Relaxed structures from a DFT study of Cu on Ir's site at the intrinsic stacking fault on (111) in Ir (Fm-3m)

They can include metastable forms and reference structures, such as a clean host or a free molecule. Learned potentials proposed many of the starting structures, and made any amorphous part.

A guest at one site (CuIr131), relaxed in r2SCAN:
132
Lattice="8.1569 -4.7094 0 0 9.4187 0 0 0 24.4309" pbc="T T T"
Ir 5.437 -3.139 2.218
Ir 1.359 -0.785 2.217
Ir 4.08 -0.786 2.217
Ir 6.796 -0.785 2.218
Ir 0 1.57 2.217
Ir 2.719 1.57 2.217
Ir 5.438 1.571 2.218
Ir 1.359 3.926 2.217
Ir 4.079 3.924 2.218
Ir 6.796 3.924 2.217
Ir 0.001 6.278 2.218
Ir 2.718 6.278 2.218
Ir 2.72 -1.569 4.436
Ir 5.442 -1.572 4.447
Ir 1.359 0.785 4.441
Ir 4.078 0.784 4.436
Ir 6.797 0.785 4.437
Ir 0.001 3.14 4.436
Ir 2.718 3.14 4.436
Ir 5.434 3.137 4.447
Ir 8.156 3.14 4.436
Ir 1.359 5.499 4.447
Ir 4.078 5.494 4.437
Ir 6.798 5.493 4.436
Ir 6.795 -2.353 6.663
Ir 0.001 0 6.664
Ir 2.718 0 6.664
Ir 5.437 0.002 6.664
Ir 8.155 -0.002 6.664
Ir 1.359 2.354 6.664
Ir 4.081 2.356 6.663
Ir 6.8 2.355 6.664
Ir 2.72 4.707 6.664
Ir 5.439 4.712 6.664
Ir 1.359 7.062 6.663
Ir 4.076 7.064 6.664
Ir 5.441 -3.137 8.881
Ir 1.359 -0.782 8.879
Ir 4.065 -0.777 8.885
Ir 6.796 -0.789 8.881
Ir 0.002 1.568 8.879
Ir 2.717 1.568 8.879
Ir 5.435 1.573 8.881
Ir 1.359 3.909 8.885
Ir 4.08 3.92 8.881
Ir 6.811 3.932 8.885
Ir 0.004 6.28 8.881
Ir 2.715 6.28 8.881
Ir 2.721 -1.562 11.09
Ir 5.436 -1.569 11.091
Cu 1.359 0.785 11.086
Ir 4.073 0.779 11.09
Ir 6.797 0.785 11.088
Ir 0.008 3.137 11.09
Ir 2.711 3.137 11.09
Ir 5.44 3.141 11.091
Ir 8.155 3.147 11.09
Ir 1.359 5.492 11.091
Ir 4.078 5.494 11.088
Ir 6.803 5.489 11.09
Ir 5.441 -3.139 13.33
Ir 1.359 -0.782 13.32
Ir 4.07 -0.78 13.322
Ir 6.798 -0.788 13.33
Ir 0.002 1.568 13.32
Ir 2.717 1.568 13.32
Ir 5.435 1.571 13.33
Ir 1.359 3.915 13.322
Ir 4.078 3.921 13.33
Ir 6.805 3.929 13.322
Ir 0.003 6.281 13.33
Ir 2.716 6.281 13.33
Ir 6.798 -3.925 15.542
Ir 2.719 -1.569 15.542
Ir 5.437 -1.569 15.543
Ir 1.359 0.785 15.521
Ir 4.078 0.785 15.542
Ir 6.797 0.785 15.543
Ir 0 3.139 15.542
Ir 2.719 3.139 15.542
Ir 5.439 3.14 15.543
Ir 1.359 5.494 15.543
Ir 4.078 5.494 15.543
Ir 0 7.85 15.542
Ir 4.077 -2.353 17.756
Ir 6.797 -2.355 17.761
Ir 0.002 0.001 17.758
Ir 2.717 0.001 17.758
Ir 5.436 0 17.756
Ir 1.359 2.352 17.758
Ir 4.078 2.355 17.761
Ir 6.799 2.356 17.756
Ir 0.001 4.708 17.756
Ir 2.718 4.708 17.756
Ir 5.44 4.71 17.756
Ir 1.359 7.064 17.761
Ir 5.438 -3.14 19.983
Ir 1.359 -0.785 19.986
Ir 4.078 -0.785 19.983
Ir 6.797 -0.785 19.983
Ir 0 1.57 19.986
Ir 2.719 1.57 19.986
Ir 5.438 1.57 19.983
Ir 1.359 3.924 19.983
Ir 4.079 3.925 19.983
Ir 6.798 3.925 19.983
Ir 0 6.279 19.983
Ir 2.719 6.279 19.983
Ir 6.797 -3.925 22.205
Ir 2.72 -1.57 22.205
Ir 5.437 -1.569 22.206
Ir 1.359 0.785 22.206
Ir 4.079 0.785 22.205
Ir 6.797 0.785 22.203
Ir 0 3.14 22.205
Ir 2.719 3.14 22.205
Ir 5.439 3.14 22.206
Ir 1.359 5.493 22.206
Ir 4.078 5.494 22.203
Ir -0.001 7.849 22.205
Ir 4.078 -2.355 24.427
Ir 6.797 -2.355 24.428
Ir 0.001 0 24.424
Ir 2.718 0 24.424
Ir 5.438 0 24.427
Ir 1.359 2.354 24.424
Ir 4.078 2.355 24.428
Ir 6.797 2.355 24.427
Ir 0 4.709 24.427
Ir 2.719 4.709 24.427
Ir 5.438 4.709 24.427
Ir 1.359 7.064 24.428

A guest at one site (CuIr131), relaxed in r2SCAN:
132
Lattice="8.1569 -4.7094 0 0 9.4187 0 0 0 24.4309" pbc="T T T"
Ir 4.078 -2.355 -0.002
Ir 6.797 -2.354 -0.002
Ir 6.797 2.355 -0.002
Ir 0 4.709 -0.002
Ir 5.438 4.709 -0.002
Ir 1.36 7.064 -0.002
Ir 5.438 -3.14 2.218
Ir 8.156 -3.141 2.215
Ir 4.08 -0.786 2.215
Ir 6.802 -0.788 2.227
Ir 2.719 1.57 2.219
Ir 5.439 1.569 2.215
Ir 1.36 3.926 2.215
Ir 4.078 3.926 2.215
Ir 6.793 3.922 2.227
Ir 0 6.279 2.218
Ir 2.719 6.285 2.227
Ir 1.358 8.633 2.215
Ir 6.8 -3.922 4.439
Ir 2.719 -1.568 4.44
Ir 5.434 -1.569 4.439
Ir 1.361 0.786 4.436
Ir 4.077 0.786 4.436
Ir 6.795 0.787 4.439
Ir 0.002 3.139 4.44
Ir 2.719 3.137 4.436
Ir 5.436 3.139 4.44
Ir 1.359 5.491 4.439
Ir 4.079 5.491 4.439
Ir 0.003 7.85 4.439
Ir 6.798 -2.351 6.664
Ir 0.009 0.005 6.671
Ir 2.719 -0.003 6.656
Ir 5.429 0.005 6.671
Ir 8.154 -0.002 6.664
Ir 1.357 2.356 6.656
Ir 4.081 2.356 6.656
Ir 6.797 2.359 6.664
Ir 2.719 4.699 6.671
Ir 5.441 4.707 6.664
Ir 1.363 7.062 6.664
Ir 4.075 7.062 6.664
Ir 5.438 -3.14 8.874
Ir 1.366 -0.774 8.877
Ir 4.071 -0.774 8.877
Ir 6.797 -0.785 8.879
Ir 0.013 1.571 8.877
Cu 2.719 1.57 8.851
Ir 5.425 1.571 8.877
Ir 1.365 3.913 8.877
Ir 4.073 3.913 8.877
Ir 6.798 3.925 8.879
Ir 0 6.279 8.874
Ir 2.719 6.278 8.879
Ir 2.719 -1.562 11.076
Ir 5.44 -1.567 11.087
Ir 1.371 0.791 11.082
Ir 4.067 0.791 11.082
Ir 6.796 0.782 11.087
Ir 0.007 3.136 11.076
Ir 2.719 3.127 11.082
Ir 5.431 3.136 11.076
Ir 8.155 3.143 11.087
Ir 1.363 5.494 11.087
Ir 4.075 5.494 11.087
Ir 6.799 5.491 11.087
Ir 5.438 -3.14 13.332
Ir 1.359 -0.784 13.328
Ir 4.079 -0.784 13.328
Ir 6.796 -0.784 13.333
Ir 0 1.569 13.328
Ir 2.719 1.57 13.312
Ir 5.438 1.569 13.328
Ir 1.36 3.925 13.328
Ir 4.078 3.925 13.328
Ir 6.799 3.925 13.333
Ir 0 6.279 13.332
Ir 2.719 6.278 13.333
Ir 6.797 -3.924 15.544
Ir 2.719 -1.57 15.545
Ir 5.437 -1.57 15.544
Ir 1.36 0.785 15.544
Ir 4.078 0.785 15.544
Ir 6.797 0.786 15.544
Ir 0 3.139 15.545
Ir 2.719 3.139 15.544
Ir 5.438 3.139 15.545
Ir 1.359 5.494 15.544
Ir 4.079 5.494 15.544
Ir 0.001 7.849 15.544
Ir 4.078 -2.353 17.76
Ir 6.799 -2.355 17.76
Ir 0 0 17.76
Ir 2.719 0.001 17.761
Ir 5.438 0 17.76
Ir 1.36 2.354 17.761
Ir 4.077 2.354 17.761
Ir 6.796 2.355 17.76
Ir 0.001 4.708 17.76
Ir 2.719 4.709 17.76
Ir 5.437 4.708 17.76
Ir 1.36 7.066 17.76
Ir 5.438 -3.14 19.985
Ir 8.156 -3.139 19.985
Ir 4.078 -0.786 19.985
Ir 6.796 -0.784 19.987
Ir 2.719 1.57 19.989
Ir 5.439 1.57 19.985
Ir 1.359 3.925 19.985
Ir 4.079 3.925 19.985
Ir 6.799 3.925 19.987
Ir 0 6.279 19.985
Ir 2.719 6.278 19.987
Ir 1.359 8.633 19.985
Ir 6.798 -3.924 22.208
Ir 2.719 -1.57 22.208
Ir 5.438 -1.57 22.208
Ir 1.36 0.785 22.203
Ir 4.078 0.785 22.203
Ir 6.797 0.785 22.208
Ir 0 3.14 22.208
Ir 2.719 3.139 22.203
Ir 5.438 3.14 22.208
Ir 1.36 5.494 22.208
Ir 4.078 5.494 22.208
Ir 0 7.849 22.208
Ir 0 0 24.427
Ir 2.719 0 24.428
Ir 5.438 0 24.427
Ir 1.36 2.355 24.428
Ir 4.078 2.355 24.428
Ir 2.719 4.709 24.427

A guest at one site (CuIr131), relaxed in r2SCAN:
132
Lattice="8.1569 -4.7094 0 0 9.4187 0 0 0 24.4309" pbc="T T T"
Ir 4.083 -2.357 0.006
Ir 0 0 -0.001
Ir 4.074 2.352 0.006
Ir 0 4.715 0.006
Ir 5.44 -3.141 2.22
Ir 1.358 -0.784 2.217
Ir 4.076 -0.781 2.219
Ir 6.796 -0.789 2.219
Ir 0 1.568 2.217
Ir 2.717 1.568 2.22
Ir 5.442 1.57 2.219
Ir 1.361 3.921 2.219
Ir 4.081 3.928 2.219
Ir 6.799 3.925 2.217
Ir 0 6.282 2.22
Ir 2.715 6.28 2.219
Ir 6.799 -3.925 4.436
Ir 2.711 -1.565 4.445
Ir 5.434 -1.573 4.438
Ir 1.358 0.784 4.436
Ir 4.078 0.789 4.438
Ir 6.802 0.783 4.438
Ir 0 3.13 4.445
Ir 2.722 3.137 4.438
Ir 5.446 3.144 4.445
Ir 1.355 5.493 4.438
Ir 4.079 5.499 4.438
Ir 0 7.851 4.436
Ir 4.078 -2.354 6.659
Ir 6.801 -2.361 6.659
Cu 0 0 6.656
Ir 2.712 0 6.659
Ir 5.438 0 6.659
Ir 1.356 2.348 6.659
Ir 4.079 2.355 6.659
Ir 6.801 2.361 6.659
Ir 0 4.709 6.659
Ir 2.719 4.709 6.659
Ir 5.445 4.71 6.659
Ir 1.356 7.07 6.659
Ir 5.446 -3.144 8.862
Ir 1.355 -0.782 8.873
Ir 4.077 -0.789 8.871
Ir 6.802 -0.784 8.871
Ir 0 1.565 8.873
Ir 2.711 1.565 8.862
Ir 5.435 1.573 8.871
Ir 1.355 3.925 8.871
Ir 4.08 3.92 8.871
Ir 6.802 3.927 8.873
Ir 0 6.289 8.862
Ir 2.722 6.283 8.871
Ir 6.796 -3.924 11.09
Ir 2.714 -1.567 11.083
Ir 5.441 -1.57 11.083
Ir 1.361 0.786 11.09
Ir 4.077 0.783 11.083
Ir 6.796 0.787 11.083
Ir 0 3.134 11.083
Ir 2.716 3.139 11.083
Ir 5.443 3.143 11.083
Ir 1.36 5.497 11.083
Ir 4.08 5.492 11.083
Ir 0 7.847 11.09
Ir 5.436 -3.138 13.334
Ir 1.362 -0.786 13.333
Ir 4.076 -0.785 13.327
Ir 6.799 -0.787 13.327
Ir 0 1.572 13.333
Ir 2.721 1.571 13.334
Ir 5.439 1.572 13.327
Ir 1.358 3.922 13.327
Ir 4.081 3.924 13.327
Ir 6.795 3.923 13.333
Ir 0 6.277 13.334
Ir 2.718 6.282 13.327
Ir 6.797 -3.924 15.546
Ir 2.72 -1.57 15.547
Ir 5.439 -1.57 15.544
Ir 1.36 0.785 15.546
Ir 4.078 0.784 15.544
Ir 6.797 0.786 15.544
Ir 0 3.14 15.547
Ir 2.718 3.14 15.544
Ir 5.437 3.139 15.547
Ir 1.36 5.495 15.544
Ir 4.079 5.493 15.544
Ir 0 7.849 15.546
Ir 4.078 -2.354 17.763
Ir 6.797 -2.355 17.761
Ir 0 0 17.763
Ir 2.719 0 17.761
Ir 5.438 0 17.761
Ir 1.36 2.355 17.761
Ir 4.079 2.355 17.763
Ir 6.798 2.354 17.761
Ir 0 4.709 17.763
Ir 2.719 4.709 17.761
Ir 5.438 4.71 17.761
Ir 1.359 7.064 17.761
Ir 5.438 -3.14 19.988
Ir 1.359 -0.785 19.984
Ir 4.079 -0.785 19.988
Ir 6.797 -0.784 19.988
Ir 0 1.569 19.984
Ir 2.719 1.57 19.988
Ir 5.438 1.569 19.988
Ir 1.36 3.925 19.988
Ir 4.078 3.924 19.988
Ir 6.798 3.925 19.984
Ir 0 6.279 19.988
Ir 2.719 6.279 19.988
Ir 6.798 -3.925 22.208
Ir 2.718 -1.569 22.206
Ir 5.437 -1.57 22.209
Ir 1.359 0.785 22.208
Ir 4.079 0.785 22.209
Ir 6.798 0.784 22.209
Ir 0 3.139 22.206
Ir 2.72 3.14 22.209
Ir 5.439 3.14 22.206
Ir 1.359 5.494 22.209
Ir 4.078 5.495 22.209
Ir 0 7.85 22.208
Ir 6.798 -2.354 24.426
Ir 2.719 -0.001 24.426
Ir 5.438 0 24.428
Ir 1.359 2.356 24.426
Ir 6.796 2.355 24.426
Ir 2.719 4.709 24.428
Ir 5.437 4.709 24.426
Ir 1.36 7.064 24.426

A guest at one site (CuIr131), relaxed in r2SCAN:
132
Lattice="8.1569 -4.7094 0 0 9.4187 0 0 0 24.4309" pbc="T T T"
Ir 6.798 -2.35 -0.002
Ir 0.009 0.005 0.006
Ir 5.428 0.005 0.006
Ir 8.153 -0.003 -0.002
Ir 6.797 2.359 -0.002
Ir 2.719 4.698 0.006
Ir 5.441 4.707 -0.002
Ir 1.364 7.062 -0.002
Ir 4.074 7.062 -0.002
Ir 5.438 -3.14 2.215
Ir 1.363 -0.778 2.215
Ir 4.074 -0.778 2.215
Ir 6.797 -0.785 2.215
Ir 0.008 1.57 2.215
Cu 2.719 1.57 2.216
Ir 5.43 1.57 2.215
Ir 1.364 3.917 2.215
Ir 4.074 3.917 2.215
Ir 6.797 3.924 2.215
Ir 0 6.279 2.215
Ir 2.719 6.279 2.215
Ir 2.719 -1.559 4.423
Ir 5.441 -1.568 4.432
Ir 1.361 0.786 4.434
Ir 4.077 0.786 4.434
Ir 6.797 0.781 4.432
Ir 0.009 3.134 4.423
Ir 2.719 3.138 4.434
Ir 5.429 3.134 4.423
Ir 8.153 3.142 4.432
Ir 1.363 5.496 4.432
Ir 4.075 5.496 4.432
Ir 6.797 5.49 4.432
Ir 4.08 -2.351 6.655
Ir 6.8 -2.358 6.655
Ir 0.003 0.001 6.655
Ir 2.719 0.001 6.656
Ir 5.435 0.001 6.655
Ir 1.36 2.354 6.656
Ir 4.077 2.354 6.656
Ir 6.795 2.351 6.655
Ir 0.004 4.709 6.655
Ir 2.719 4.706 6.655
Ir 5.433 4.709 6.655
Ir 1.358 7.068 6.655
Ir 5.438 -3.14 8.871
Ir 1.36 -0.786 8.874
Ir 4.078 -0.786 8.874
Ir 6.793 -0.782 8.862
Ir 0 1.571 8.874
Ir 2.719 1.57 8.868
Ir 5.438 1.571 8.874
Ir 1.358 3.924 8.874
Ir 4.079 3.924 8.874
Ir 6.802 3.927 8.862
Ir 0 6.279 8.871
Ir 2.719 6.274 8.862
Ir 6.797 -3.924 11.085
Ir 2.719 -1.569 11.086
Ir 5.438 -1.57 11.085
Ir 1.36 0.785 11.086
Ir 4.078 0.785 11.086
Ir 6.798 0.785 11.085
Ir 0.001 3.139 11.086
Ir 2.719 3.139 11.086
Ir 5.437 3.139 11.086
Ir 1.359 5.495 11.085
Ir 4.079 5.495 11.085
Ir 0 7.849 11.085
Ir 5.438 -3.14 13.33
Ir 1.359 -0.785 13.334
Ir 4.079 -0.785 13.334
Ir 6.797 -0.785 13.334
Ir -0.001 1.57 13.334
Ir 2.719 1.57 13.333
Ir 5.438 1.57 13.334
Ir 1.359 3.925 13.334
Ir 4.078 3.925 13.334
Ir 6.798 3.925 13.334
Ir 0 6.279 13.33
Ir 2.719 6.279 13.334
Ir 2.719 -1.571 15.548
Ir 5.439 -1.57 15.55
Ir 1.361 0.786 15.545
Ir 4.077 0.786 15.545
Ir 6.798 0.784 15.55
Ir -0.001 3.14 15.548
Ir 2.719 3.138 15.545
Ir 5.439 3.14 15.548
Ir 8.156 3.139 15.55
Ir 1.36 5.495 15.55
Ir 4.078 5.495 15.55
Ir 6.797 5.494 15.55
Ir 4.078 -2.355 17.765
Ir 6.798 -2.354 17.765
Ir 0.001 0 17.763
Ir 2.719 0 17.764
Ir 5.437 0 17.763
Ir 1.359 2.355 17.764
Ir 4.078 2.355 17.764
Ir 6.797 2.355 17.765
Ir 0 4.709 17.765
Ir 2.719 4.709 17.763
Ir 5.438 4.709 17.765
Ir 1.36 7.064 17.765
Ir 5.438 -3.14 19.988
Ir 1.358 -0.785 19.986
Ir 4.079 -0.785 19.986
Ir 6.802 -0.787 19.998
Ir -0.001 1.569 19.986
Ir 2.719 1.57 19.991
Ir 5.439 1.569 19.986
Ir 1.36 3.925 19.986
Ir 4.078 3.925 19.986
Ir 6.793 3.922 19.998
Ir 0 6.279 19.988
Ir 2.719 6.284 19.998
Ir 6.8 -3.921 22.21
Ir 2.719 -1.568 22.21
Ir 5.433 -1.569 22.21
Ir 1.361 0.786 22.209
Ir 4.077 0.786 22.209
Ir 6.794 0.788 22.21
Ir 0.002 3.138 22.21
Ir 2.719 3.138 22.209
Ir 5.436 3.138 22.21
Ir 1.358 5.49 22.21
Ir 4.08 5.49 22.21
Ir 0.005 7.85 22.21
Ir 2.719 0.002 24.427
Ir 1.361 2.354 24.427
Ir 4.077 2.354 24.427

A guest at one site (CuIr131), relaxed in r2SCAN:
132
Lattice="8.1569 -4.7094 0 0 9.4187 0 0 0 24.4309" pbc="T T T"
Ir 5.447 -3.145 2.204
Ir 1.357 -0.783 2.215
Ir 4.078 -0.79 2.212
Ir 6.802 -0.783 2.212
Ir 0 1.567 2.215
Ir 2.71 1.565 2.204
Ir 5.434 1.573 2.212
Ir 1.355 3.926 2.212
Ir 4.079 3.92 2.212
Ir 6.8 3.926 2.215
Ir 0 6.29 2.204
Ir 2.722 6.282 2.212
Ir 6.799 -3.925 4.433
Ir 2.718 -1.569 4.43
Ir 5.442 -1.571 4.431
Ir 1.358 0.784 4.433
Ir 4.076 0.781 4.431
Ir 6.796 0.789 4.431
Ir 0 3.138 4.43
Ir 2.715 3.139 4.431
Ir 5.439 3.14 4.43
Ir 1.361 5.498 4.431
Ir 4.081 5.491 4.431
Ir 0 7.85 4.433
Ir 4.073 -2.352 6.647
Ir 4.084 2.358 6.647
Ir 0 4.703 6.647
Ir 6.797 -2.354 6.659
Ir 0 0 6.654
Ir 2.72 0.001 6.659
Ir 5.438 0 6.656
Ir 1.36 2.355 6.659
Ir 6.798 2.354 6.659
Ir 2.719 4.709 6.656
Ir 5.437 4.71 6.659
Ir 1.359 7.063 6.659
Ir 5.437 -3.139 8.872
Ir 1.359 -0.785 8.872
Ir 4.079 -0.786 8.871
Ir 6.798 -0.784 8.871
Ir 0 1.569 8.872
Ir 2.72 1.57 8.872
Ir 5.437 1.57 8.871
Ir 1.359 3.925 8.871
Ir 4.078 3.924 8.871
Ir 6.798 3.925 8.872
Ir 0 6.279 8.872
Ir 2.72 6.279 8.871
Ir 6.797 -3.924 11.09
Ir 2.718 -1.569 11.085
Ir 5.438 -1.569 11.086
Ir 1.359 0.785 11.09
Ir 4.079 0.785 11.086
Ir 6.797 0.785 11.086
Ir 0 3.139 11.085
Ir 2.719 3.14 11.086
Ir 5.439 3.14 11.085
Ir 1.36 5.494 11.086
Ir 4.078 5.494 11.086
Ir 0 7.849 11.09
Ir 5.439 -3.14 13.336
Ir 1.359 -0.785 13.332
Ir 4.079 -0.785 13.335
Ir 6.797 -0.785 13.335
Ir 0 1.57 13.332
Ir 2.718 1.569 13.336
Ir 5.438 1.569 13.335
Ir 1.36 3.924 13.335
Ir 4.078 3.925 13.335
Ir 6.797 3.924 13.332
Ir 0 6.28 13.336
Ir 2.719 6.279 13.335
Ir 6.798 -3.925 15.549
Ir 2.72 -1.57 15.549
Ir 1.359 0.785 15.549
Ir 0 3.14 15.549
Ir 5.437 3.139 15.549
Ir 0 7.849 15.549
Ir 5.437 -1.57 15.55
Ir 4.079 0.786 15.55
Ir 6.798 0.784 15.55
Ir 2.72 3.139 15.55
Ir 1.359 5.494 15.55
Ir 4.078 5.495 15.55
Ir 4.084 -2.358 17.774
Ir 6.798 -2.354 17.762
Ir 0 0 17.767
Ir 2.72 -0.001 17.762
Ir 5.438 0 17.765
Ir 1.359 2.356 17.762
Ir 4.073 2.352 17.774
Ir 6.797 2.354 17.762
Ir 0 4.715 17.774
Ir 2.719 4.709 17.765
Ir 5.437 4.709 17.762
Ir 1.36 7.064 17.762
Ir 5.439 -3.14 19.991
Ir 1.358 -0.784 19.988
Ir 4.076 -0.781 19.99
Ir 6.796 -0.789 19.99
Ir 0 1.568 19.988
Ir 2.718 1.569 19.991
Ir 5.442 1.571 19.99
Ir 1.361 3.92 19.99
Ir 4.081 3.928 19.99
Ir 6.799 3.925 19.988
Ir 0 6.281 19.991
Ir 2.715 6.28 19.99
Ir 6.8 -3.926 22.206
Ir 2.71 -1.565 22.218
Ir 5.434 -1.573 22.209
Ir 1.357 0.783 22.206
Ir 4.078 0.79 22.209
Ir 6.802 0.783 22.209
Ir 0 3.129 22.218
Ir 2.722 3.136 22.209
Ir 5.447 3.145 22.218
Ir 1.355 5.493 22.209
Ir 4.079 5.499 22.209
Ir 0 7.852 22.206
Ir 4.078 -2.355 24.426
Ir 6.801 -2.362 24.426
Cu 0 0 24.426
Ir 2.711 0 24.426
Ir 5.438 0 24.426
Ir 1.356 2.348 24.426
Ir 4.078 2.355 24.426
Ir 6.801 2.362 24.426
Ir 0 4.709 24.426
Ir 2.719 4.709 24.426
Ir 5.446 4.709 24.426
Ir 1.356 7.071 24.426
